Relaxed structures from a DFT study of the reaction Si2H5* → SiH2* + SiH3* (decomposition of an adsorbed fragment; the group's SiH3 moves to a surface Ge atom that is three or more bonds from its site, and its Si atom bonds to a surface Ge atom that is two bonds from its site) at the two atoms of one dimer (Ge-Si2H5 and Ge-H) on otherwise clean Si(001)-2×1, with its top layer of Ge

They can include metastable forms and reference structures, such as a clean host or a free molecule. Learned potentials proposed many of the starting structures, and made any amorphous part.

A slab (Ge16H38Si98), relaxed in r2SCAN+rVV10 with the first 64 atoms held:
152
Lattice="15.3748 0 0 0 15.3748 0 0 0 27.5" pbc="T T F"
H 1.922 0.789 6
H 5.766 0.789 6
H 9.609 0.789 6
H 13.453 0.789 6
H 1.922 3.055 6
H 5.766 3.055 6
H 9.609 3.055 6
H 13.453 3.055 6
H 1.922 4.633 6
H 5.766 4.633 6
H 9.609 4.633 6
H 13.453 4.633 6
H 1.922 6.899 6
H 5.766 6.899 6
H 9.609 6.899 6
H 13.453 6.899 6
H 1.922 8.476 6
H 5.766 8.476 6
H 9.609 8.476 6
H 13.453 8.476 6
H 1.922 10.742 6
H 5.766 10.742 6
H 9.609 10.742 6
H 13.453 10.742 6
H 1.922 12.32 6
H 5.766 12.32 6
H 9.609 12.32 6
H 13.453 12.32 6
H 1.922 14.586 6
H 5.766 14.586 6
H 9.609 14.586 6
H 13.453 14.586 6
Si 1.922 1.922 6.968
Si 5.766 1.922 6.968
Si 9.609 1.922 6.968
Si 13.453 1.922 6.968
Si 1.922 5.766 6.968
Si 5.766 5.766 6.968
Si 9.609 5.766 6.968
Si 13.453 5.766 6.968
Si 1.922 9.609 6.968
Si 5.766 9.609 6.968
Si 9.609 9.609 6.968
Si 13.453 9.609 6.968
Si 1.922 13.453 6.968
Si 5.766 13.453 6.968
Si 9.609 13.453 6.968
Si 13.453 13.453 6.968
Si 0 1.922 8.327
Si 3.844 1.922 8.327
Si 7.687 1.922 8.327
Si 11.531 1.922 8.327
Si 0 5.766 8.327
Si 3.844 5.766 8.327
Si 7.687 5.766 8.327
Si 11.531 5.766 8.327
Si 0 9.609 8.327
Si 3.844 9.609 8.327
Si 7.687 9.609 8.327
Si 11.531 9.609 8.327
Si 0 13.453 8.327
Si 3.844 13.453 8.327
Si 7.687 13.453 8.327
Si 11.531 13.453 8.327
Si 3.859 0 9.688
Si 7.639 -0.001 9.689
Si 11.539 -0.001 9.69
Si 15.321 0 9.686
Si 3.89 3.843 9.684
Si 7.673 3.842 9.681
Si 11.577 3.843 9.688
Si 15.354 3.844 9.687
Si 3.857 7.686 9.683
Si 7.648 7.687 9.682
Si 11.559 7.684 9.676
Si 15.324 7.687 9.687
Si 3.89 11.534 9.68
Si 7.675 11.534 9.678
Si 11.586 11.535 9.68
Si 15.358 11.531 9.686
Si 9.606 7.682 10.948
Si 9.633 11.542 10.949
Si 1.898 0 10.964
Si 1.94 3.844 10.963
Si 9.623 3.843 10.968
Si 1.9 7.687 10.966
Si 1.944 11.531 10.963
Si 9.583 15.369 10.982
Si 5.745 -0.001 11.126
Si 5.789 3.837 11.114
Si 13.47 3.848 11.128
Si 5.748 7.685 11.108
Si 13.432 7.686 11.127
Si 5.787 11.542 11.106
Si 13.475 11.527 11.124
Si 13.425 15.373 11.123
Si 9.674 9.615 12.244
Si 1.921 1.923 12.3
Si 9.611 1.924 12.312
Si 1.918 5.764 12.302
Si 9.641 5.767 12.287
Si 1.926 9.611 12.301
Si 9.604 13.443 12.318
Si 1.921 13.452 12.3
Si 5.768 1.924 12.523
Si 13.45 1.921 12.519
Si 5.751 5.763 12.503
Si 13.432 5.766 12.532
Si 5.753 9.614 12.484
Si 13.439 9.609 12.525
Si 5.77 13.45 12.523
Si 13.446 13.45 12.518
Si 7.766 5.797 13.748
Si 7.803 9.58 13.651
Si 0.072 1.793 13.793
Si 7.761 1.785 13.809
Si 11.459 2.044 13.807
Si 3.768 2.053 13.793
Si 3.766 5.635 13.794
Si 11.423 5.684 13.807
Si 0.066 5.894 13.792
Si 0.073 9.479 13.788
Si 3.778 9.741 13.793
Si 11.434 9.708 13.791
Si 3.771 13.325 13.792
Si 11.456 13.311 13.807
Si 0.072 13.578 13.792
Si 7.764 13.577 13.811
Ge 2.909 0.001 14.603
Ge 0.931 3.845 14.605
Ge 8.684 3.798 14.64
Ge 2.914 7.69 14.603
Ge 0.932 11.527 14.607
Ge 10.594 15.364 14.606
Ge 8.627 11.545 14.711
Ge 8.421 7.718 15.014
Ge 10.921 7.703 14.99
Ge 3.316 3.843 15.409
Ge 11.059 3.857 15.408
Ge 0.531 7.688 15.403
Ge 3.323 11.533 15.406
Ge 11.062 11.505 15.423
Ge 0.527 15.372 15.404
Ge 8.212 15.367 15.411
H 7.601 11.296 16.449
H 11.401 7.712 16.452
H 5.783 8.029 16.773
Si 7.246 8.162 17.03
Si 7.67 10.376 17.677
H 7.615 7.277 18.167
H 9.035 10.555 18.225
H 6.659 10.941 18.605

A slab (Ge16H38Si98), relaxed in r2SCAN+rVV10 with the first 64 atoms held:
152
Lattice="15.3748 0 0 0 15.3748 0 0 0 27.5" pbc="T T F"
H 1.922 0.789 6
H 5.766 0.789 6
H 9.609 0.789 6
H 13.453 0.789 6
H 1.922 3.055 6
H 5.766 3.055 6
H 9.609 3.055 6
H 13.453 3.055 6
H 1.922 4.633 6
H 5.766 4.633 6
H 9.609 4.633 6
H 13.453 4.633 6
H 1.922 6.899 6
H 5.766 6.899 6
H 9.609 6.899 6
H 13.453 6.899 6
H 1.922 8.476 6
H 5.766 8.476 6
H 9.609 8.476 6
H 13.453 8.476 6
H 1.922 10.742 6
H 5.766 10.742 6
H 9.609 10.742 6
H 13.453 10.742 6
H 1.922 12.32 6
H 5.766 12.32 6
H 9.609 12.32 6
H 13.453 12.32 6
H 1.922 14.586 6
H 5.766 14.586 6
H 9.609 14.586 6
H 13.453 14.586 6
Si 1.922 1.922 6.968
Si 5.766 1.922 6.968
Si 9.609 1.922 6.968
Si 13.453 1.922 6.968
Si 1.922 5.766 6.968
Si 5.766 5.766 6.968
Si 9.609 5.766 6.968
Si 13.453 5.766 6.968
Si 1.922 9.609 6.968
Si 5.766 9.609 6.968
Si 9.609 9.609 6.968
Si 13.453 9.609 6.968
Si 1.922 13.453 6.968
Si 5.766 13.453 6.968
Si 9.609 13.453 6.968
Si 13.453 13.453 6.968
Si 0 1.922 8.327
Si 3.844 1.922 8.327
Si 7.687 1.922 8.327
Si 11.531 1.922 8.327
Si 0 5.766 8.327
Si 3.844 5.766 8.327
Si 7.687 5.766 8.327
Si 11.531 5.766 8.327
Si 0 9.609 8.327
Si 3.844 9.609 8.327
Si 7.687 9.609 8.327
Si 11.531 9.609 8.327
Si 0 13.453 8.327
Si 3.844 13.453 8.327
Si 7.687 13.453 8.327
Si 11.531 13.453 8.327
Si 3.894 0 9.683
Si 7.676 0 9.686
Si 11.582 0 9.685
Si 15.359 0 9.687
Si 3.861 3.844 9.685
Si 7.638 3.843 9.685
Si 11.545 3.841 9.679
Si 15.328 3.843 9.683
Si 3.895 7.687 9.686
Si 7.665 7.687 9.68
Si 11.575 7.687 9.682
Si 15.361 7.687 9.687
Si 3.86 11.53 9.685
Si 7.638 11.532 9.685
Si 11.544 11.533 9.681
Si 15.327 11.532 9.683
Si 1.944 0.001 10.964
Si 9.636 -0.001 10.97
Si 1.901 3.845 10.964
Si 9.592 3.84 10.96
Si 1.946 7.688 10.967
Si 9.623 7.686 10.954
Si 1.901 11.531 10.964
Si 9.591 11.531 10.963
Si 5.789 0.001 11.117
Si 13.474 0.001 11.126
Si 5.744 3.849 11.123
Si 13.429 3.838 11.112
Si 5.787 7.687 11.125
Si 13.469 7.688 11.116
Si 5.744 11.526 11.123
Si 13.428 11.538 11.112
Si 1.92 1.923 12.3
Si 9.604 1.923 12.305
Si 1.924 5.765 12.305
Si 9.572 5.762 12.275
Si 1.923 9.611 12.303
Si 9.57 9.608 12.28
Si 9.604 13.449 12.305
Si 1.92 13.453 12.3
Si 5.761 1.922 12.511
Si 13.448 1.925 12.522
Si 5.78 5.765 12.526
Si 13.462 5.761 12.504
Si 5.778 9.609 12.525
Si 13.461 9.615 12.503
Si 5.759 13.455 12.51
Si 13.448 13.451 12.522
Si 11.439 5.796 13.738
Si 11.44 9.582 13.739
Si 3.768 1.796 13.792
Si 11.451 1.789 13.805
Si 7.751 2.049 13.794
Si 0.072 2.052 13.794
Si 0.073 5.632 13.795
Si 7.788 5.689 13.79
Si 3.778 5.898 13.795
Si 3.777 9.481 13.793
Si 0.073 9.741 13.794
Si 7.782 9.687 13.795
Si 0.072 13.322 13.794
Si 7.75 13.332 13.79
Si 3.768 13.584 13.792
Si 11.452 13.591 13.806
Ge 0.933 0 14.602
Ge 8.612 0.003 14.607
Ge 2.913 3.85 14.604
Ge 10.52 3.8 14.63
Ge 0.93 7.687 14.599
Ge 2.914 11.53 14.603
Ge 10.522 11.58 14.629
Ge 8.273 7.691 15.02
Ge 10.768 7.689 15.031
Ge 3.316 0.003 15.406
Ge 10.996 0.002 15.414
Ge 0.528 3.842 15.409
Ge 8.144 3.861 15.393
Ge 3.309 7.69 15.405
Ge 0.529 11.532 15.409
Ge 8.144 11.521 15.385
H 11.381 7.685 16.44
Si 7.607 7.541 17.301
H 6.128 7.376 17.373
H 8.23 6.294 17.826
H 9.645 9.807 18.207
Si 8.304 9.332 18.638
H 7.344 10.459 18.572
H 8.405 8.871 20.048

A slab (Ge16H38Si98), relaxed in r2SCAN+rVV10 with the first 64 atoms held:
152
Lattice="15.3748 0 0 0 15.3748 0 0 0 25" pbc="T T F"
H 1.922 0.789 6
H 5.766 0.789 6
H 9.609 0.789 6
H 13.453 0.789 6
H 1.922 3.055 6
H 5.766 3.055 6
H 9.609 3.055 6
H 13.453 3.055 6
H 1.922 4.633 6
H 5.766 4.633 6
H 9.609 4.633 6
H 13.453 4.633 6
H 1.922 6.899 6
H 5.766 6.899 6
H 9.609 6.899 6
H 13.453 6.899 6
H 1.922 8.476 6
H 5.766 8.476 6
H 9.609 8.476 6
H 13.453 8.476 6
H 1.922 10.742 6
H 5.766 10.742 6
H 9.609 10.742 6
H 13.453 10.742 6
H 1.922 12.32 6
H 5.766 12.32 6
H 9.609 12.32 6
H 13.453 12.32 6
H 1.922 14.586 6
H 5.766 14.586 6
H 9.609 14.586 6
H 13.453 14.586 6
Si 1.922 1.922 6.968
Si 5.766 1.922 6.968
Si 9.609 1.922 6.968
Si 13.453 1.922 6.968
Si 1.922 5.766 6.968
Si 5.766 5.766 6.968
Si 9.609 5.766 6.968
Si 13.453 5.766 6.968
Si 1.922 9.609 6.968
Si 5.766 9.609 6.968
Si 9.609 9.609 6.968
Si 13.453 9.609 6.968
Si 1.922 13.453 6.968
Si 5.766 13.453 6.968
Si 9.609 13.453 6.968
Si 13.453 13.453 6.968
Si 0 1.922 8.327
Si 3.844 1.922 8.327
Si 7.687 1.922 8.327
Si 11.531 1.922 8.327
Si 0 5.766 8.327
Si 3.844 5.766 8.327
Si 7.687 5.766 8.327
Si 11.531 5.766 8.327
Si 0 9.609 8.327
Si 3.844 9.609 8.327
Si 7.687 9.609 8.327
Si 11.531 9.609 8.327
Si 0 13.453 8.327
Si 3.844 13.453 8.327
Si 7.687 13.453 8.327
Si 11.531 13.453 8.327
Si 3.859 -0.001 9.688
Si 7.639 -0.001 9.689
Si 11.539 -0.001 9.689
Si 15.321 0 9.685
Si 3.89 3.843 9.684
Si 7.672 3.842 9.681
Si 11.577 3.843 9.688
Si 15.354 3.845 9.687
Si 3.856 7.686 9.683
Si 7.648 7.687 9.682
Si 11.559 7.683 9.676
Si 15.324 7.687 9.687
Si 3.89 11.534 9.68
Si 7.675 11.535 9.678
Si 11.586 11.535 9.68
Si 15.358 11.531 9.686
Si 9.606 7.682 10.948
Si 9.633 11.543 10.949
Si 1.898 0.001 10.965
Si 1.94 3.844 10.963
Si 9.623 3.843 10.968
Si 1.9 7.688 10.966
Si 1.943 11.532 10.963
Si 9.583 15.369 10.981
Si 5.745 -0.001 11.126
Si 5.788 3.837 11.114
Si 13.47 3.848 11.128
Si 5.748 7.684 11.108
Si 13.432 7.686 11.127
Si 5.787 11.542 11.106
Si 13.476 11.527 11.124
Si 13.426 15.373 11.123
Si 9.674 9.615 12.243
Si 1.919 1.923 12.3
Si 9.612 1.924 12.311
Si 1.916 5.765 12.302
Si 9.641 5.766 12.287
Si 1.925 9.612 12.302
Si 9.604 13.443 12.318
Si 1.92 13.453 12.301
Si 5.767 1.923 12.523
Si 13.449 1.921 12.518
Si 5.75 5.763 12.504
Si 13.432 5.766 12.533
Si 5.752 9.614 12.484
Si 13.44 9.609 12.526
Si 5.77 13.45 12.524
Si 13.446 13.45 12.519
Si 7.765 5.799 13.748
Si 7.803 9.582 13.65
Si 0.072 1.792 13.794
Si 7.761 1.786 13.808
Si 11.458 2.042 13.806
Si 3.767 2.052 13.794
Si 3.765 5.633 13.795
Si 11.423 5.683 13.808
Si 0.066 5.893 13.793
Si 0.072 9.478 13.79
Si 3.777 9.739 13.793
Si 11.433 9.708 13.791
Si 3.771 13.323 13.793
Si 11.456 13.309 13.808
Si 0.071 13.576 13.794
Si 7.764 13.578 13.811
Ge 2.907 -0.001 14.602
Ge 0.929 3.844 14.608
Ge 8.685 3.799 14.639
Ge 2.914 7.688 14.603
Ge 0.934 11.526 14.608
Ge 10.595 15.362 14.605
Ge 8.626 11.546 14.714
Ge 8.42 7.72 15.014
Ge 10.921 7.703 14.99
Ge 3.314 3.842 15.41
Ge 11.06 3.856 15.409
Ge 0.532 7.687 15.403
Ge 3.324 11.531 15.407
Ge 11.062 11.504 15.424
Ge 0.525 15.371 15.405
Ge 8.214 15.369 15.41
H 7.598 11.296 16.445
H 11.402 7.713 16.452
H 5.776 8.026 16.762
Si 7.237 8.164 17.025
Si 7.653 10.379 17.676
H 7.603 7.281 18.165
H 9.009 10.564 18.242
H 6.626 10.944 18.587

A slab (Ge16H38Si98), relaxed in r2SCAN+rVV10 with the first 64 atoms held:
152
Lattice="15.3748 0 0 0 15.3748 0 0 0 25" pbc="T T F"
H 1.922 0.789 6
H 5.766 0.789 6
H 9.609 0.789 6
H 13.453 0.789 6
H 1.922 3.055 6
H 5.766 3.055 6
H 9.609 3.055 6
H 13.453 3.055 6
H 1.922 4.633 6
H 5.766 4.633 6
H 9.609 4.633 6
H 13.453 4.633 6
H 1.922 6.899 6
H 5.766 6.899 6
H 9.609 6.899 6
H 13.453 6.899 6
H 1.922 8.476 6
H 5.766 8.476 6
H 9.609 8.476 6
H 13.453 8.476 6
H 1.922 10.742 6
H 5.766 10.742 6
H 9.609 10.742 6
H 13.453 10.742 6
H 1.922 12.32 6
H 5.766 12.32 6
H 9.609 12.32 6
H 13.453 12.32 6
H 1.922 14.586 6
H 5.766 14.586 6
H 9.609 14.586 6
H 13.453 14.586 6
Si 1.922 1.922 6.968
Si 5.766 1.922 6.968
Si 9.609 1.922 6.968
Si 13.453 1.922 6.968
Si 1.922 5.766 6.968
Si 5.766 5.766 6.968
Si 9.609 5.766 6.968
Si 13.453 5.766 6.968
Si 1.922 9.609 6.968
Si 5.766 9.609 6.968
Si 9.609 9.609 6.968
Si 13.453 9.609 6.968
Si 1.922 13.453 6.968
Si 5.766 13.453 6.968
Si 9.609 13.453 6.968
Si 13.453 13.453 6.968
Si 0 1.922 8.327
Si 3.844 1.922 8.327
Si 7.687 1.922 8.327
Si 11.531 1.922 8.327
Si 0 5.766 8.327
Si 3.844 5.766 8.327
Si 7.687 5.766 8.327
Si 11.531 5.766 8.327
Si 0 9.609 8.327
Si 3.844 9.609 8.327
Si 7.687 9.609 8.327
Si 11.531 9.609 8.327
Si 0 13.453 8.327
Si 3.844 13.453 8.327
Si 7.687 13.453 8.327
Si 11.531 13.453 8.327
Si 3.859 -0.001 9.688
Si 7.639 -0.001 9.69
Si 11.539 -0.001 9.689
Si 15.321 0 9.685
Si 3.89 3.843 9.684
Si 7.673 3.842 9.682
Si 11.576 3.843 9.688
Si 15.354 3.844 9.687
Si 3.856 7.686 9.683
Si 7.647 7.687 9.682
Si 11.559 7.683 9.675
Si 15.323 7.687 9.686
Si 3.89 11.534 9.681
Si 7.674 11.534 9.678
Si 11.586 11.535 9.679
Si 15.359 11.531 9.685
Si 9.606 7.681 10.948
Si 9.633 11.542 10.948
Si 1.897 0 10.965
Si 1.94 3.843 10.963
Si 9.623 3.843 10.968
Si 1.899 7.688 10.966
Si 1.943 11.531 10.964
Si 9.583 15.37 10.982
Si 5.745 -0.001 11.128
Si 5.789 3.837 11.115
Si 13.47 3.848 11.128
Si 5.748 7.685 11.109
Si 13.432 7.686 11.126
Si 5.787 11.542 11.107
Si 13.476 11.528 11.122
Si 13.425 15.373 11.122
Si 9.675 9.615 12.242
Si 1.92 1.922 12.301
Si 9.612 1.925 12.312
Si 1.917 5.764 12.301
Si 9.641 5.767 12.288
Si 1.924 9.61 12.303
Si 9.605 13.443 12.317
Si 1.919 13.452 12.302
Si 5.768 1.923 12.525
Si 13.45 1.921 12.518
Si 5.751 5.763 12.505
Si 13.432 5.766 12.531
Si 5.752 9.615 12.486
Si 13.44 9.609 12.523
Si 5.77 13.45 12.526
Si 13.447 13.45 12.516
Si 7.805 9.582 13.65
Si 0.071 1.792 13.794
Si 7.763 1.785 13.811
Si 11.46 2.043 13.806
Si 3.767 2.053 13.795
Si 3.764 5.637 13.795
Si 11.424 5.683 13.807
Si 7.766 5.799 13.75
Si 0.065 5.894 13.791
Si 0.07 9.48 13.791
Si 3.776 9.742 13.796
Si 11.435 9.708 13.788
Si 3.769 13.325 13.793
Si 11.457 13.31 13.805
Si 0.069 13.578 13.794
Si 7.766 13.577 13.811
Ge 2.904 0.001 14.603
Ge 0.929 3.845 14.604
Ge 8.686 3.799 14.641
Ge 2.911 7.691 14.604
Ge 0.931 11.527 14.609
Ge 10.597 15.363 14.606
Ge 8.633 11.545 14.71
Ge 8.425 7.721 15.015
Ge 10.926 7.704 14.989
Ge 3.313 3.845 15.41
Ge 11.062 3.857 15.41
Ge 0.527 7.687 15.403
Ge 3.321 11.534 15.409
Ge 11.07 11.503 15.421
Ge 0.522 15.373 15.406
Ge 8.217 15.366 15.413
H 11.408 7.714 16.45
H 7.604 11.304 16.434
H 5.782 8.023 16.762
Si 7.242 8.171 17.026
Si 7.635 10.392 17.669
H 7.611 7.296 18.171
H 8.977 10.588 18.265
H 6.584 10.959 18.551

A slab (Ge16H40Si98), relaxed in r2SCAN+rVV10 with the first 64 atoms held:
154
Lattice="15.3748 0 0 0 15.3748 0 0 0 25" pbc="T T F"
H 1.922 0.789 6
H 5.766 0.789 6
H 9.609 0.789 6
H 13.453 0.789 6
H 1.922 3.055 6
H 5.766 3.055 6
H 9.609 3.055 6
H 13.453 3.055 6
H 1.922 4.633 6
H 5.766 4.633 6
H 9.609 4.633 6
H 13.453 4.633 6
H 1.922 6.899 6
H 5.766 6.899 6
H 9.609 6.899 6
H 13.453 6.899 6
H 1.922 8.476 6
H 5.766 8.476 6
H 9.609 8.476 6
H 13.453 8.476 6
H 1.922 10.742 6
H 5.766 10.742 6
H 9.609 10.742 6
H 13.453 10.742 6
H 1.922 12.32 6
H 5.766 12.32 6
H 9.609 12.32 6
H 13.453 12.32 6
H 1.922 14.586 6
H 5.766 14.586 6
H 9.609 14.586 6
H 13.453 14.586 6
Si 1.922 1.922 6.968
Si 5.766 1.922 6.968
Si 9.609 1.922 6.968
Si 13.453 1.922 6.968
Si 1.922 5.766 6.968
Si 5.766 5.766 6.968
Si 9.609 5.766 6.968
Si 13.453 5.766 6.968
Si 1.922 9.609 6.968
Si 5.766 9.609 6.968
Si 9.609 9.609 6.968
Si 13.453 9.609 6.968
Si 1.922 13.453 6.968
Si 5.766 13.453 6.968
Si 9.609 13.453 6.968
Si 13.453 13.453 6.968
Si 0 1.922 8.327
Si 3.844 1.922 8.327
Si 7.687 1.922 8.327
Si 11.531 1.922 8.327
Si 0 5.766 8.327
Si 3.844 5.766 8.327
Si 7.687 5.766 8.327
Si 11.531 5.766 8.327
Si 0 9.609 8.327
Si 3.844 9.609 8.327
Si 7.687 9.609 8.327
Si 11.531 9.609 8.327
Si 0 13.453 8.327
Si 3.844 13.453 8.327
Si 7.687 13.453 8.327
Si 11.531 13.453 8.327
Si 15.321 0 9.689
Si 3.883 3.846 9.689
Si 7.665 3.847 9.686
Si 11.554 3.849 9.701
Si 15.338 3.841 9.69
Si 3.869 7.681 9.678
Si 7.647 7.684 9.678
Si 11.572 7.671 9.666
Si 15.343 7.684 9.679
Si 3.879 11.539 9.675
Si 7.661 11.534 9.671
Si 11.586 11.548 9.67
Si 15.355 11.537 9.686
Si 3.862 15.371 9.7
Si 7.651 15.372 9.693
Si 11.543 15.369 9.697
Si 9.617 7.651 10.921
Si 9.627 11.566 10.92
Si 1.895 0 10.976
Si 1.924 3.841 10.96
Si 9.596 3.862 10.998
Si 1.917 7.689 10.958
Si 1.937 11.532 10.965
Si 9.589 15.356 10.998
Si 13.432 0.004 11.137
Si 13.451 3.836 11.14
Si 5.785 3.856 11.126
Si 5.753 7.676 11.114
Si 13.454 7.673 11.108
Si 5.771 11.536 11.098
Si 13.469 11.551 11.121
Si 5.765 15.363 11.137
Si 9.725 9.609 12.132
Si 1.922 1.927 12.31
Si 9.675 1.921 12.301
Si 1.945 5.761 12.275
Si 9.598 5.79 12.349
Si 1.991 9.611 12.284
Si 1.915 13.449 12.312
Si 9.603 13.428 12.346
Si 5.753 1.925 12.51
Si 5.746 5.77 12.549
Si 13.413 5.766 12.532
Si 5.752 9.614 12.469
Si 13.483 9.608 12.475
Si 5.764 13.434 12.54
Si 13.426 13.459 12.546
Si 13.423 1.92 12.553
Si 7.874 9.614 13.47
Si 0.08 5.801 13.743
Si 0.114 9.582 13.73
Si 11.471 9.609 13.694
Si 0.068 1.789 13.804
Si 7.774 1.928 13.757
Si 3.77 2.05 13.806
Si 3.728 5.681 13.789
Si 11.41 5.7 13.834
Si 3.781 9.689 13.805
Si 3.765 13.318 13.805
Si 11.415 13.524 13.832
Si 0.063 13.594 13.811
Si 11.43 1.921 13.855
Si 7.729 5.874 13.881
Si 7.741 13.343 13.88
Ge 0.994 3.8 14.633
Ge 1.004 11.586 14.631
Ge 2.913 15.371 14.612
Ge 8.774 3.883 14.691
Ge 8.773 15.344 14.689
Ge 0.776 7.693 15.032
Ge 3.272 7.683 15.017
Ge 10.884 7.717 15.004
Ge 8.393 7.894 15.049
Ge 10.896 11.506 15
Ge 8.408 11.328 15.052
Ge 0.532 0.007 15.412
Ge 11.134 0.022 15.387
Ge 11.137 3.823 15.385
Ge 3.372 3.863 15.402
Ge 3.381 11.511 15.408
H 6.035 9.642 16.337
H 0.168 7.703 16.442
H 11.432 7.799 16.437
H 11.445 11.422 16.434
Si 7.513 9.614 16.537
H 5.405 7.075 17.335
Si 3.99 7.53 17.28
H 3.143 6.541 17.993
H 3.876 8.845 17.96
H 7.794 9.607 18.001

A slab (Ge16H38Si98), relaxed in r2SCAN+rVV10 with the first 64 atoms held:
152
Lattice="15.3748 0 0 0 15.3748 0 0 0 25" pbc="T T F"
H 1.922 0.789 6
H 5.766 0.789 6
H 9.609 0.789 6
H 13.453 0.789 6
H 1.922 3.055 6
H 5.766 3.055 6
H 9.609 3.055 6
H 13.453 3.055 6
H 1.922 4.633 6
H 5.766 4.633 6
H 9.609 4.633 6
H 13.453 4.633 6
H 1.922 6.899 6
H 5.766 6.899 6
H 9.609 6.899 6
H 13.453 6.899 6
H 1.922 8.476 6
H 5.766 8.476 6
H 9.609 8.476 6
H 13.453 8.476 6
H 1.922 10.742 6
H 5.766 10.742 6
H 9.609 10.742 6
H 13.453 10.742 6
H 1.922 12.32 6
H 5.766 12.32 6
H 9.609 12.32 6
H 13.453 12.32 6
H 1.922 14.586 6
H 5.766 14.586 6
H 9.609 14.586 6
H 13.453 14.586 6
Si 1.922 1.922 6.968
Si 5.766 1.922 6.968
Si 9.609 1.922 6.968
Si 13.453 1.922 6.968
Si 1.922 5.766 6.968
Si 5.766 5.766 6.968
Si 9.609 5.766 6.968
Si 13.453 5.766 6.968
Si 1.922 9.609 6.968
Si 5.766 9.609 6.968
Si 9.609 9.609 6.968
Si 13.453 9.609 6.968
Si 1.922 13.453 6.968
Si 5.766 13.453 6.968
Si 9.609 13.453 6.968
Si 13.453 13.453 6.968
Si 0 1.922 8.327
Si 3.844 1.922 8.327
Si 7.687 1.922 8.327
Si 11.531 1.922 8.327
Si 0 5.766 8.327
Si 3.844 5.766 8.327
Si 7.687 5.766 8.327
Si 11.531 5.766 8.327
Si 0 9.609 8.327
Si 3.844 9.609 8.327
Si 7.687 9.609 8.327
Si 11.531 9.609 8.327
Si 0 13.453 8.327
Si 3.844 13.453 8.327
Si 7.687 13.453 8.327
Si 11.531 13.453 8.327
Si 15.323 0 9.688
Si 3.881 3.847 9.689
Si 7.664 3.846 9.684
Si 11.553 3.849 9.7
Si 15.339 3.842 9.69
Si 3.865 7.68 9.679
Si 7.644 7.684 9.677
Si 11.57 7.671 9.665
Si 15.344 7.684 9.68
Si 3.878 11.538 9.676
Si 7.664 11.535 9.673
Si 11.585 11.549 9.671
Si 15.357 11.536 9.687
Si 3.864 15.371 9.697
Si 7.654 15.371 9.694
Si 11.543 15.368 9.697
Si 9.614 7.649 10.92
Si 9.63 11.566 10.926
Si 1.898 0.001 10.972
Si 1.924 3.843 10.964
Si 9.595 3.861 10.995
Si 1.914 7.688 10.966
Si 1.937 11.529 10.97
Si 9.59 15.353 11.003
Si 13.433 0.006 11.134
Si 13.451 3.835 11.138
Si 5.786 3.855 11.122
Si 5.75 7.675 11.112
Si 13.452 7.673 11.105
Si 5.772 11.539 11.096
Si 13.469 11.553 11.119
Si 5.765 15.364 11.135
Si 9.722 9.607 12.132
Si 1.922 1.925 12.308
Si 9.673 1.923 12.298
Si 1.947 5.765 12.29
Si 9.595 5.788 12.346
Si 1.996 9.607 12.299
Si 1.917 13.451 12.309
Si 9.601 13.42 12.363
Si 5.752 1.926 12.508
Si 5.748 5.767 12.546
Si 13.405 5.766 12.527
Si 5.752 9.615 12.463
Si 13.478 9.608 12.469
Si 5.762 13.437 12.538
Si 13.435 13.462 12.543
Si 13.424 1.921 12.551
Si 7.869 9.609 13.467
Si 0.061 5.798 13.75
Si 0.098 9.583 13.736
Si 11.474 9.61 13.692
Si 0.068 1.788 13.799
Si 7.772 1.929 13.754
Si 11.43 1.932 13.849
Si 3.769 2.052 13.804
Si 3.738 5.672 13.792
Si 11.406 5.702 13.832
Si 3.794 9.698 13.809
Si 3.764 13.317 13.802
Si 11.433 13.54 13.835
Si 0.068 13.597 13.808
Si 7.728 5.873 13.879
Si 7.731 13.342 13.888
Ge 0.985 3.801 14.632
Ge 0.997 11.583 14.629
Ge 2.913 15.372 14.61
Ge 8.775 3.883 14.692
Ge 8.767 15.345 14.686
Ge 0.801 7.692 15.009
Ge 3.317 7.683 15.015
Ge 10.884 7.718 15.002
Ge 8.392 7.892 15.048
Ge 10.892 11.514 14.989
Ge 8.397 11.325 15.053
Ge 0.532 0.008 15.412
Ge 11.13 0.037 15.378
Ge 11.138 3.828 15.386
Ge 3.365 3.859 15.405
Ge 3.377 11.516 15.41
H 6.028 9.634 16.327
H 11.431 7.796 16.435
Si 7.505 9.608 16.535
H 5.436 7.075 17.335
Si 4.019 7.525 17.283
H 3.176 6.528 17.989
H 3.9 8.837 17.967
H 7.778 9.602 18
